Relaxed surfaces of PbPtBi5Sc5Sr12O36 (P1)

Miller indices refer to the conventional cell with roughly a = 8.2 Å, b = 12.9 Å, c = 8.2 Å, alpha = 90.0°, beta = 90.0°, gamma = 71.3°. A slab's termination, or an adsorbate's site, needn't be the most stable one. Unless it was free, the lattice is the bulk crystal's, which may come from another functional.

A (210) slab (15 Bi, 108 O, 3 Pb, 3 Pt, 15 Sc and 36 Sr atoms), relaxed in r2SCAN with the first 83 atoms held:
180
Lattice="8.1883 0 0 -0.0231 24.6103 0 0 0 27.9326" pbc="T T F"
Sr 1.957 10.143 11.694
Sr 2.008 2.165 11.798
Sr 1.972 6.324 11.799
Sr 2.014 14.51 11.797
O 4.39 3.701 11.935
O 7.871 3.817 11.947
O 0.205 8.352 11.936
O 4.583 11.889 11.934
Sr 1.966 18.583 11.922
O 0.392 0.169 11.957
O 3.699 0.34 11.985
Sr 6.218 6.056 11.975
O 3.882 8.522 11.973
Sr 6.264 9.966 12.003
O 7.832 12.004 11.967
Sr 6.172 14.194 12.039
O 0.311 16.612 11.952
O 3.728 16.682 11.962
O 4.324 20.098 11.954
O 7.988 20.237 11.991
Sr 1.942 22.512 11.96
Sr 6.16 1.96 12.19
Sr 6.213 18.402 12.154
Sr 6.239 22.234 12.166
O 3.752 6.096 13.637
O 3.717 14.299 13.624
O 6.132 16.168 13.619
O 6.127 24.355 13.57
O 0.332 6.099 13.749
O 6.15 7.863 13.722
O 2.038 11.679 13.722
O 0.372 14.279 13.739
O 3.84 22.507 13.675
O 2.044 3.668 13.766
O 2.02 20.254 13.849
O 0.184 22.457 13.812
Bi 0.003 4.067 14.001
Sc 4.088 4.098 13.996
Sc 0.011 8.136 14.014
Bi 4.102 8.113 14.006
Bi 0.012 12.234 14.008
Pb 4.106 12.198 14.01
Sc 0.002 16.39 13.998
Bi 4.087 16.37 14
Pt -0.004 20.434 14.011
Sc 4.097 20.439 14.011
Sc -0.014 24.514 14.01
Bi 4.091 24.545 14.011
O 6.145 4.418 14.24
O 7.98 18.426 14.212
O 6.166 20.624 14.18
O 4.402 1.985 14.332
O 7.901 1.991 14.256
O 2.062 8.397 14.306
O 7.826 10.203 14.268
O 6.173 12.783 14.279
O 4.346 18.402 14.336
O 2.075 0.089 14.446
O 4.532 10.15 14.43
O 2.043 16.579 14.375
Sr 1.951 22.427 15.791
Sr 2.03 2.184 15.894
Sr 2.001 14.449 15.895
Sr 1.965 18.608 15.895
O 0.328 4.286 16.049
Sr 1.982 6.257 16.019
O 4.384 15.985 16.032
O 7.865 16.1 16.043
O 0.198 20.636 16.032
O 4.576 24.173 16.031
Sr 6.189 1.867 16.136
O 3.745 4.355 16.059
O 4.341 7.771 16.051
O 8.005 7.911 16.088
Sr 1.958 10.186 16.057
O 0.386 12.453 16.054
O 3.693 12.624 16.082
Sr 6.212 18.34 16.072
O 3.876 20.806 16.07
Sr 6.258 22.25 16.1
O 7.826 24.288 16.064
Sr 6.23 6.076 16.25
Sr 6.256 9.908 16.262
Sr 1.955 2.672 7.851
O 0.384 4.47 7.878
O 3.686 4.458 7.884
O 4.444 7.98 7.894
O 8.044 8.063 7.933
O 0.413 12.396 7.893
O 3.719 12.543 7.862
Sr 1.963 14.298 7.893
O 4.529 16.047 7.933
O 7.798 16.073 7.865
Sr 1.969 6.283 8.081
Sr 1.94 10.443 8.057
Sr 6.099 14.24 8.103
Sr 6.063 17.971 8.076
Sr 6.195 6.204 8.169
Sr 6.172 9.887 8.174
O 3.912 18.494 9.332
O 2.041 24.176 9.281
O 6.13 12.041 9.447
O 6.139 20.228 9.423
O 3.626 2.029 9.549
O 0.416 2.01 9.647
O 6.137 4.135 9.636
O 3.883 10.226 9.608
O 0.149 10.169 9.747
O 2.024 15.935 9.714
O 0.129 18.481 9.655
Sc 8.141 4.113 9.802
O 2.006 8.073 9.781
Sc 4.056 16.356 9.816
Bi 4.114 4.104 9.884
Pt 0.014 8.183 9.92
Sc 4.096 8.161 9.855
Bi 4.103 12.273 9.889
Sc 8.159 12.276 9.857
Bi -0.002 16.394 9.87
Bi 4.105 20.421 9.946
Bi 0.018 24.552 9.928
Pb 4.05 24.572 9.901
Sc 8.165 20.441 10.018
O 8.057 6.206 10.136
O 6.208 8.308 10.106
O 6.145 0.274 10.198
O 7.875 14.312 10.167
O 6.127 16.734 10.248
O 2.046 20.624 10.238
O 2.037 4.263 10.253
O 4.233 6.153 10.272
O 2.054 12.398 10.318
O 4.389 14.309 10.255
O 8.007 22.482 10.321
O 4.313 22.453 10.353
Sr 6.181 14.174 16.287
O 0.2 2.005 17.699
O 3.903 1.995 17.693
O 4.007 10.156 17.719
O 6.163 12.101 17.722
O 3.929 18.368 17.711
O 2.073 24.241 17.728
O 6.147 3.934 17.79
O 2.005 8.004 17.827
O 0.181 18.381 17.784
O 6.159 20.208 17.775
O 0.123 10.082 17.857
O 2.049 16.11 17.868
Sc 0.052 4.053 18.012
Bi -0.007 16.347 18.049
Sc 4.124 16.303 17.975
Sc 0.058 20.463 18.017
Bi 4.058 4.035 18.05
Pt 0.033 8.1 18.084
Bi 4.089 12.216 18.143
Bi 4.09 20.407 18.058
Pb 4.137 24.426 18.132
Bi -0.019 24.51 18.08
O 0.041 6.081 18.238
Sc 4.149 8.14 18.176
O 6.232 8.248 18.191
Sc 0.06 12.163 18.193
O 7.885 22.443 18.198
O 2.058 20.609 18.274
O 2.064 12.164 18.391
O 4.469 14.311 18.411
O 7.881 14.324 18.404
O 6.164 0.415 18.494
O 4.134 6.016 18.495
O 6.155 16.595 18.452
O 4.584 22.367 18.561
O 2.05 4.193 18.706
Sr 2.028 6.513 19.851
Sr 2.025 10.204 19.907
O 0.28 8.359 20.015
Sr 6.263 9.953 19.982
O 3.66 8.412 20.069
O 4.529 11.824 20.13
O 7.797 11.827 20.109
Sr 6.215 13.64 20.098

A (010) slab (10 Bi, 72 O, 2 Pb, 2 Pt, 10 Sc and 24 Sr atoms), relaxed in r2SCAN with the first 48 atoms held:
120
Lattice="8.1937 0 0 -0.0208 16.3766 0 0 0 27.8545" pbc="T T F"
O 2.141 4.296 11.973
O 2.131 12.484 11.973
O 4.472 6.119 12.085
O 2.1 7.974 12.143
O 4.461 14.308 12.085
O 2.089 16.162 12.143
O 0.255 2.003 12.164
O 0.244 10.192 12.164
Sc 4.179 8.17 12.348
Sc 4.168 16.359 12.348
Sc 0.084 4.073 12.351
Bi 4.176 4.079 12.371
Pt 0.079 8.173 12.355
Sc 0.074 12.261 12.351
Bi 4.166 12.267 12.371
Pt 0.069 16.361 12.355
O 8.114 6.15 12.536
O 8.104 14.338 12.536
O 6.264 0.179 12.562
O 3.896 2.031 12.622
O 6.254 8.367 12.562
O 3.886 10.219 12.622
O 6.224 3.843 12.702
O 6.213 12.031 12.702
Sr 1.976 6.206 14.171
Sr 6.196 6.201 14.217
Sr 1.965 14.395 14.171
Sr 6.186 14.39 14.217
O 0.301 0.19 14.362
Sr 2.159 1.96 14.439
Sr 6.434 1.954 14.396
O 0.42 3.824 14.385
O 3.818 4.428 14.39
O 3.925 7.849 14.386
O 0.29 8.378 14.362
Sr 2.148 10.149 14.439
Sr 6.424 10.142 14.396
O 0.41 12.013 14.385
O 3.807 12.617 14.39
O 3.915 16.037 14.386
O 4.432 2.036 16.065
O 6.248 4.438 16.118
O 4.422 10.225 16.065
O 6.237 12.627 16.118
O 0.466 6.126 16.208
O 6.235 7.856 16.188
O 0.455 14.315 16.208
O 6.224 16.044 16.188
O 4.558 10.189 7.578
O 6.205 12.776 7.893
O 0.472 14.246 8.138
Bi 0.113 4.042 8.207
Pb 4.153 4.14 8.155
O 6.217 7.866 8.182
Bi 4.155 16.249 8.202
Bi 4.219 8.28 8.342
Pb 4.2 12.164 8.265
Bi 0.022 12.273 8.295
O 6.272 16.07 8.328
O 0.291 6.244 8.363
Sc 0.071 8.18 8.375
O 7.965 10.257 8.426
Sc 0.036 16.365 8.441
O 2.168 8.458 8.519
O 2.114 11.931 8.647
O 2.066 0.107 8.666
O 8.093 1.938 8.716
O 2.11 3.895 8.761
O 4.035 6.233 8.764
O 3.96 14.237 8.769
O 4.356 0.364 10.247
Sr 6.178 14.349 10.232
O 4.603 3.713 10.278
O 7.826 4.268 10.259
Sr 1.947 6.172 10.259
Sr 6.292 6.244 10.322
O 4.397 8.652 10.333
O 4.57 11.817 10.337
O 7.901 12.442 10.313
Sr 1.946 14.371 10.287
Sr 2.127 1.932 10.438
O 8.094 8.09 10.369
O 8.069 16.076 10.427
Sr 2.148 10.138 10.51
Sr 6.404 1.931 10.55
Sr 6.424 10.153 10.557
Sc 4.188 4.103 16.34
Sc 0.071 16.368 16.346
Bi 0.1 4.069 16.432
Bi 4.186 8.151 16.44
Bi 0.087 12.256 16.433
Sc 4.181 12.277 16.423
O 7.888 2.008 16.547
Sc 0.098 8.161 16.537
Bi 4.179 16.372 16.459
O 7.888 10.22 16.57
O 2.117 0.274 16.731
O 2.159 3.733 16.748
O 2.149 8.544 16.675
O 2.129 11.982 16.778
O 3.934 6.111 16.892
O 3.912 14.338 16.892
Sr 6.229 6.152 18.226
Sr 6.064 14.158 18.228
Sr 1.842 14.399 18.238
Sr 1.878 6.064 18.334
Sr 6.23 10.226 18.351
Sr 2.578 10.282 18.406
O 4.494 11.946 18.448
O 4.471 0.338 18.504
Sr 6.489 1.884 18.533
Sr 2.452 2.06 18.526
O 4.556 3.752 18.534
O 8.03 4.308 18.474
O 8.08 7.813 18.481
O 4.424 8.528 18.491
O 8.039 12.57 18.484
O 7.956 16.032 18.491
O 0.444 0.674 19.323
O 3.522 4.262 19.388
